Relaxed structures: Fm-3m Be2C(111) on R-3c Al2O3(01-12)

6 cells of Be2C(111) on 2 of Al2O3(01-12), with [1-21] along [01-1-1]; the film is strained by +3.5% and −3.5% in the plane and +0.1% along its normal. The learned potential PET-MAD placed the film on the substrate, for up to three pairs of terminations. DFT then relaxed up to 6 Å on each side of the interface, with the rest of the substrate held and the rest of the film rigid, and the same atoms of each slab alone.

The interface (40 Al, 96 Be, 48 C and 60 O atoms), relaxed in r2SCAN+rVV10:
244
Lattice="0 5.1145 0 -9.4981 0 0 0 0 50.4" pbc="T T F"
O -6.357 1.017 7.096
O -1.608 1.017 7.096
O -5.515 3.575 7.097
O -0.766 3.575 7.097
Al -4.884 0.123 7.504
Al -0.135 0.123 7.504
Al -6.988 2.68 7.504
Al -2.239 2.68 7.504
O -8.568 1.597 8.01
O -3.819 1.597 8.01
O -8.053 4.154 8.01
O -3.304 4.154 8.01
Al -7.141 0.474 8.785
Al -2.392 0.474 8.785
Al -9.48 3.032 8.786
Al -4.731 3.032 8.786
O -6.388 2.291 9.235
O -1.639 2.291 9.235
O -5.484 4.849 9.236
O -0.735 4.849 9.236
O -7.86 0.562 10.511
O -3.111 0.562 10.511
O -8.762 3.118 10.512
O -4.013 3.118 10.512
Al -7.122 2.348 10.897
Al -2.373 2.348 10.897
Al -4.75 4.905 10.898
Al -0.001 4.905 10.898
O -5.669 1.233 11.605
O -0.92 1.233 11.605
O -6.203 3.791 11.605
O -1.454 3.791 11.605
Al -7.124 0.119 12.313
Al -2.375 0.119 12.313
Al -4.749 2.676 12.313
Al 0 2.676 12.313
O -7.851 1.909 12.668
O -3.102 1.909 12.668
O -8.771 4.466 12.668
O -4.022 4.466 12.668
O -6.396 0.206 14.014
O -1.647 0.206 14.014
O -5.476 2.763 14.014
O -0.727 2.763 14.014
Al -7.124 1.996 14.369
Al -2.375 1.996 14.369
Al -4.749 4.553 14.369
Al 0 4.553 14.369
O -8.578 0.881 15.077
O -3.829 0.881 15.077
O -8.044 3.438 15.077
O -3.295 3.438 15.077
Al -4.749 2.323 15.785
Al 0 2.323 15.785
Al -7.124 4.881 15.785
Al -2.375 4.881 15.785
O -6.396 1.556 16.14
O -1.647 1.556 16.14
O -5.476 4.114 16.14
O -0.727 4.114 16.14
O -8.771 2.411 17.486
O -4.022 2.411 17.486
O -7.851 4.968 17.486
O -3.102 4.968 17.486
Al -7.124 1.643 17.841
Al -2.375 1.643 17.841
Al -4.749 4.201 17.841
Al 0 4.201 17.841
O -5.675 0.525 18.543
O -0.914 0.531 18.541
O -6.209 3.088 18.541
O -1.449 3.082 18.543
Al -4.756 1.964 19.249
Al -2.368 4.521 19.248
Al -9.494 1.973 19.262
Al -7.128 4.531 19.262
O -7.852 1.208 19.649
O -3.109 1.201 19.61
O -8.77 3.765 19.649
O -4.015 3.758 19.61
O -5.469 2.046 20.927
O -0.722 2.04 20.947
O -6.402 4.597 20.947
O -1.655 4.603 20.927
Al -2.393 1.248 21.303
Al -4.731 3.806 21.303
Al -7.093 1.319 21.355
Al -0.031 3.876 21.355
O -3.838 0.141 22.07
O -8.573 0.184 22.146
O -8.049 2.741 22.146
O -3.286 2.697 22.07
Al -0.108 1.655 22.687
Al -7.016 4.212 22.687
Al -4.695 1.617 22.836
Al -2.43 4.175 22.835
O -1.701 0.805 23.01
O -5.422 3.363 23.01
O -6.311 0.786 23.058
O -0.814 3.343 23.059
Be -2.337 0.856 24.527
Be -4.787 3.414 24.528
Be -6.172 0.836 24.684
Be -0.954 3.393 24.684
Be -9.035 0.858 25.108
C -4.406 1.74 25.07
Be -7.59 3.416 25.107
C -2.72 4.297 25.069
C -1.072 1.734 25.43
C -6.055 4.291 25.429
C -7.567 1.741 25.498
C -9.058 4.298 25.499
Be -4.329 0.06 25.705
Be -2.797 2.617 25.705
Be -5.978 2.551 26.002
Be -1.149 5.108 26.003
Be -7.49 0.055 26.125
Be -9.135 2.612 26.125
Be -4.32 1.72 27.177
Be -2.807 4.277 27.177
Be -1.222 1.739 27.255
Be -7.53 1.754 27.341
Be -9.095 4.311 27.341
Be -5.905 4.296 27.254
C -4.339 0.042 27.809
C -2.788 2.599 27.809
C -1.211 0.038 27.87
C -7.518 0.059 27.942
C -9.107 2.616 27.943
C -5.915 2.595 27.87
Be -9.114 0.926 28.533
Be -5.915 0.908 28.498
Be -2.786 0.895 28.468
Be -7.511 3.483 28.533
Be -4.341 3.452 28.468
Be -1.212 3.466 28.498
Be -7.521 0.062 29.75
Be -4.355 0.062 29.75
Be -1.189 0.062 29.75
Be -9.104 2.619 29.75
Be -5.938 2.619 29.75
Be -2.772 2.619 29.75
C -9.104 0.921 30.376
C -5.938 0.921 30.376
C -2.772 0.921 30.376
C -7.521 3.478 30.376
C -4.355 3.478 30.376
C -1.189 3.478 30.376
Be -7.521 1.779 31.001
Be -4.355 1.779 31.001
Be -1.189 1.779 31.001
Be -9.104 4.336 31.001
Be -5.938 4.336 31.001
Be -2.772 4.336 31.001
Be -9.104 0.914 32.249
Be -5.938 0.914 32.249
Be -2.772 0.914 32.249
Be -7.521 3.472 32.249
Be -4.355 3.472 32.249
Be -1.189 3.472 32.249
C -7.521 1.773 32.876
C -4.355 1.773 32.876
C -1.189 1.773 32.876
C -9.104 4.33 32.876
C -5.938 4.33 32.876
C -2.772 4.33 32.876
Be -7.521 0.074 33.501
Be -4.355 0.074 33.501
Be -1.189 0.074 33.501
Be -9.104 2.631 33.501
Be -5.938 2.631 33.501
Be -2.772 2.631 33.501
Be -7.521 1.767 34.749
Be -4.355 1.767 34.749
Be -1.189 1.767 34.749
Be -9.104 4.324 34.749
Be -5.938 4.324 34.749
Be -2.772 4.324 34.749
C -7.521 0.068 35.375
C -4.355 0.068 35.375
C -1.189 0.068 35.375
C -9.104 2.626 35.375
C -5.938 2.626 35.375
C -2.772 2.626 35.375
Be -9.104 0.926 36.001
Be -5.938 0.926 36.001
Be -2.772 0.926 36.001
Be -7.521 3.484 36.001
Be -4.355 3.484 36.001
Be -1.189 3.484 36.001
Be -7.521 0.062 37.249
Be -4.355 0.062 37.249
Be -1.189 0.062 37.249
Be -9.104 2.619 37.249
Be -5.938 2.619 37.249
Be -2.772 2.619 37.249
C -9.104 0.921 37.875
C -5.938 0.921 37.875
C -2.772 0.921 37.875
C -7.521 3.478 37.875
C -4.355 3.478 37.875
C -1.189 3.478 37.875
Be -7.521 1.779 38.501
Be -4.355 1.779 38.501
Be -1.189 1.779 38.501
Be -9.104 4.336 38.501
Be -5.938 4.336 38.501
Be -2.772 4.336 38.501
Be -9.103 0.925 39.739
Be -5.937 0.925 39.739
Be -2.771 0.925 39.739
Be -7.52 3.482 39.739
Be -4.354 3.482 39.739
Be -1.188 3.482 39.739
C -7.521 1.786 40.35
C -4.355 1.786 40.35
C -1.189 1.786 40.35
C -9.104 4.343 40.35
C -5.938 4.343 40.35
C -2.772 4.343 40.35
Be -7.519 0.093 40.987
Be -4.353 0.093 40.987
Be -1.187 0.093 40.987
Be -9.102 2.651 40.987
Be -5.936 2.651 40.987
Be -2.77 2.651 40.987
Be -7.52 1.794 42.237
Be -4.353 1.794 42.237
Be -1.187 1.794 42.237
Be -9.102 4.352 42.237
Be -5.936 4.352 42.237
Be -2.77 4.352 42.237
C -7.519 0.11 42.862
C -4.353 0.11 42.862
C -1.187 0.11 42.862
C -9.102 2.667 42.862
C -5.936 2.667 42.862
C -2.77 2.667 42.862
Be -9.103 0.979 43.338
Be -5.937 0.979 43.338
Be -2.771 0.979 43.338
Be -7.52 3.536 43.338
Be -4.354 3.536 43.338
Be -1.188 3.536 43.338

The strained slab of Fm-3m Be2C(111) alone (96 Be and 48 C atoms), relaxed in r2SCAN+rVV10:
144
Lattice="0 5.1145 0 -9.4981 0 0 0 0 32" pbc="T T F"
Be -9.105 0.861 6.754
Be -5.939 0.861 6.754
Be -2.773 0.861 6.754
Be -7.522 3.418 6.754
Be -4.356 3.418 6.754
Be -1.19 3.418 6.754
C -7.522 1.732 7.23
C -4.356 1.732 7.23
C -1.19 1.731 7.23
C -9.105 4.288 7.23
C -5.939 4.289 7.23
C -2.773 4.289 7.23
Be -7.522 0.045 7.86
Be -4.356 0.046 7.86
Be -1.19 0.045 7.86
Be -9.105 2.603 7.86
Be -5.939 2.603 7.86
Be -2.773 2.603 7.86
Be -7.522 1.75 9.138
Be -4.356 1.751 9.138
Be -1.19 1.75 9.138
Be -9.106 4.307 9.139
Be -5.939 4.308 9.138
Be -2.773 4.308 9.138
C -7.523 0.055 9.754
C -4.356 0.056 9.754
C -1.191 0.056 9.754
C -9.105 2.612 9.754
C -5.94 2.613 9.754
C -2.773 2.613 9.754
Be -9.106 0.918 10.381
Be -5.94 0.919 10.381
Be -2.774 0.919 10.381
Be -7.523 3.476 10.381
Be -4.357 3.476 10.381
Be -1.191 3.476 10.381
Be -7.523 0.069 11.624
Be -4.357 0.069 11.624
Be -1.191 0.069 11.624
Be -9.106 2.626 11.624
Be -5.94 2.626 11.624
Be -2.774 2.626 11.624
C -9.106 0.927 12.25
C -5.94 0.927 12.25
C -2.774 0.927 12.25
C -7.523 3.485 12.25
C -4.357 3.485 12.25
C -1.191 3.485 12.25
Be -7.523 1.786 12.876
Be -4.357 1.786 12.876
Be -1.191 1.786 12.876
Be -9.106 4.343 12.876
Be -5.94 4.343 12.876
Be -2.774 4.343 12.876
Be -9.106 0.921 14.124
Be -5.94 0.921 14.124
Be -2.774 0.921 14.124
Be -7.523 3.479 14.124
Be -4.357 3.479 14.124
Be -1.191 3.479 14.124
C -7.523 1.78 14.75
C -4.357 1.78 14.75
C -1.191 1.78 14.75
C -9.106 4.337 14.75
C -5.94 4.337 14.75
C -2.774 4.337 14.75
Be -7.523 0.081 15.376
Be -4.357 0.081 15.376
Be -1.191 0.081 15.376
Be -9.106 2.638 15.376
Be -5.94 2.638 15.376
Be -2.774 2.638 15.376
Be -7.523 1.774 16.624
Be -4.357 1.774 16.624
Be -1.191 1.774 16.624
Be -9.106 4.331 16.624
Be -5.94 4.331 16.624
Be -2.774 4.331 16.624
C -7.523 0.075 17.25
C -4.357 0.075 17.25
C -1.191 0.075 17.25
C -9.106 2.632 17.25
C -5.94 2.632 17.25
C -2.774 2.632 17.25
Be -9.106 0.933 17.876
Be -5.94 0.933 17.876
Be -2.774 0.933 17.876
Be -7.523 3.491 17.876
Be -4.357 3.491 17.876
Be -1.191 3.491 17.876
Be -7.523 0.069 19.124
Be -4.357 0.069 19.124
Be -1.191 0.069 19.124
Be -9.106 2.626 19.124
Be -5.94 2.626 19.124
Be -2.774 2.626 19.124
C -9.106 0.927 19.75
C -5.94 0.927 19.75
C -2.774 0.927 19.75
C -7.523 3.485 19.75
C -4.357 3.485 19.75
C -1.191 3.485 19.75
Be -7.523 1.786 20.375
Be -4.357 1.786 20.375
Be -1.191 1.786 20.375
Be -9.106 4.343 20.375
Be -5.94 4.343 20.375
Be -2.774 4.343 20.375
Be -9.105 0.932 21.613
Be -5.939 0.932 21.613
Be -2.773 0.932 21.613
Be -7.522 3.489 21.613
Be -4.356 3.489 21.613
Be -1.19 3.489 21.613
C -7.523 1.793 22.225
C -4.357 1.793 22.225
C -1.191 1.793 22.225
C -9.106 4.35 22.225
C -5.94 4.35 22.225
C -2.774 4.35 22.225
Be -7.521 0.1 22.862
Be -4.355 0.1 22.862
Be -1.189 0.1 22.862
Be -9.104 2.658 22.862
Be -5.938 2.658 22.862
Be -2.772 2.658 22.862
Be -7.521 1.801 24.112
Be -4.355 1.801 24.112
Be -1.189 1.801 24.112
Be -9.104 4.359 24.112
Be -5.938 4.359 24.112
Be -2.772 4.359 24.112
C -7.521 0.116 24.737
C -4.355 0.116 24.737
C -1.189 0.116 24.737
C -9.104 2.674 24.737
C -5.938 2.674 24.737
C -2.772 2.674 24.737
Be -9.105 0.986 25.212
Be -5.939 0.986 25.212
Be -2.773 0.986 25.212
Be -7.522 3.543 25.212
Be -4.356 3.543 25.212
Be -1.19 3.543 25.212
